Relaxed surfaces of Zr4BN3 (Pm-3m)

Miller indices refer to the conventional cell with roughly a = 4.7 Å. A slab's termination, or an adsorbate's site, needn't be the most stable one. Unless it was free, the lattice is the bulk crystal's, which may come from another functional.

A (100) slab (2 B, 6 N and 8 Zr atoms), relaxed in RPBE with the first 8 atoms held:
16
Lattice="4.6873 0 0 0 4.6873 0 0 0 22.031" pbc="T T F"
N 2.344 0 6.212
N 0 2.344 6.212
Zr 2.344 2.344 6.307
Zr 0 0 6.423
N 0 0 8.594
Zr 2.344 0 8.594
Zr 0 2.344 8.594
B 2.344 2.344 8.594
Zr 0 0 10.877
Zr 2.344 2.344 10.933
N 2.344 0 10.994
N 0 2.344 10.994
N 0 0 13.169
Zr 2.344 0 13.173
Zr 0 2.344 13.173
B 2.344 2.344 13.411

A (100) slab (2 B, 6 N and 8 Zr atoms), relaxed in RPBE with the first 8 atoms held:
16
Lattice="4.6873 0 0 0 4.6873 0 0 0 22.031" pbc="T T F"
B 2.344 2.344 6.113
N 0 0 6.356
Zr 2.344 0 6.371
Zr 0 2.344 6.371
Zr 0 0 8.594
N 2.344 0 8.594
N 0 2.344 8.594
Zr 2.344 2.344 8.594
Zr 2.344 0 10.904
Zr 0 2.344 10.904
N 0 0 10.97
B 2.344 2.344 10.985
Zr 0 0 13.113
Zr 2.344 2.344 13.235
N 2.344 0 13.317
N 0 2.344 13.317

A (100) slab with H added as an adsorbate (4 B, 1 H, 12 N and 16 Zr atoms), relaxed in RPBE with the first 16 atoms held:
33
Lattice="4.6873 4.6873 0 -4.6873 4.6873 0 0 0 22.031" pbc="T T F"
N 0 2.344 6.212
N -2.344 4.687 6.212
N 2.344 4.687 6.212
N 0 7.031 6.212
Zr -2.344 2.344 6.307
Zr 2.344 2.344 6.307
Zr 0 0 6.423
Zr 0 4.687 6.423
N 0 0 8.594
B -2.344 2.344 8.594
Zr 0 2.344 8.594
B 2.344 2.344 8.594
Zr -2.344 4.687 8.594
N 0 4.687 8.594
Zr 2.344 4.687 8.594
Zr 0 7.031 8.594
Zr 2.342 2.342 10.941
Zr 0.002 4.689 10.869
Zr 4.685 4.685 10.874
Zr 2.341 7.029 10.927
N 0.004 2.347 10.991
N -2.341 4.691 10.991
N 2.345 4.684 10.985
N -0.004 7.032 10.985
N 4.685 4.685 13.141
Zr -0.009 2.348 13.167
Zr -2.34 4.678 13.167
N 0.014 4.701 13.156
Zr 2.347 4.709 13.159
Zr 0.022 7.034 13.159
B -2.329 2.358 13.429
B 2.352 2.352 13.537
H 1.736 1.736 14.466

A (100) slab with H added as an adsorbate (4 B, 1 H, 12 N and 16 Zr atoms), relaxed in RPBE with the first 16 atoms held:
33
Lattice="4.6873 4.6873 0 -4.6873 4.6873 0 0 0 22.031" pbc="T T F"
N 0 2.344 6.212
N -2.344 4.687 6.212
N 2.344 4.687 6.212
N 0 7.031 6.212
Zr -2.344 2.344 6.307
Zr 2.344 2.344 6.307
Zr 0 0 6.423
Zr 0 4.687 6.423
N 0 0 8.594
B -2.344 2.344 8.594
Zr 0 2.344 8.594
B 2.344 2.344 8.594
Zr -2.344 4.687 8.594
N 0 4.687 8.594
Zr 2.344 4.687 8.594
Zr 0 7.031 8.594
Zr 2.342 2.344 10.945
Zr -0.002 4.691 10.871
Zr 2.339 7.031 10.925
Zr -0.002 9.371 10.871
N 0.004 2.344 10.985
N -2.341 4.689 10.99
N 2.347 4.685 10.99
N -0.005 7.031 10.985
Zr -0.005 2.344 13.159
N -4.673 4.681 13.153
Zr -2.339 4.661 13.16
N 0.014 4.694 13.153
Zr 2.348 4.714 13.16
Zr 0.021 7.031 13.158
B -2.329 2.344 13.429
B -2.337 7.031 13.509
H 1.67 2.344 14.573

A (100) slab with H added as an adsorbate (4 B, 1 H, 12 N and 16 Zr atoms), relaxed in RPBE with the first 16 atoms held:
33
Lattice="4.6873 4.6873 0 -4.6873 4.6873 0 0 0 22.031" pbc="T T F"
N 0 2.344 6.212
N -2.344 4.687 6.212
N 2.344 4.687 6.212
N 0 7.031 6.212
Zr -2.344 2.344 6.307
Zr 2.344 2.344 6.307
Zr 0 0 6.423
Zr 0 4.687 6.423
N 0 0 8.594
B -2.344 2.344 8.594
Zr 0 2.344 8.594
B 2.344 2.344 8.594
Zr -2.344 4.687 8.594
N 0 4.687 8.594
Zr 2.344 4.687 8.594
Zr 0 7.031 8.594
Zr 0 0 10.866
Zr -2.344 2.344 10.924
Zr 0 4.687 10.866
N 0.001 2.344 10.991
Zr 2.344 2.344 10.951
N -2.344 4.688 10.991
N 2.344 4.686 10.991
N -0.001 7.031 10.991
N 0 0 13.168
Zr -0.024 2.344 13.151
Zr -2.344 4.664 13.151
N 0 4.687 13.168
Zr 2.344 4.711 13.151
Zr 0.024 7.031 13.151
B -2.344 2.344 13.425
B 2.344 2.344 13.425
H 2.344 2.344 14.675
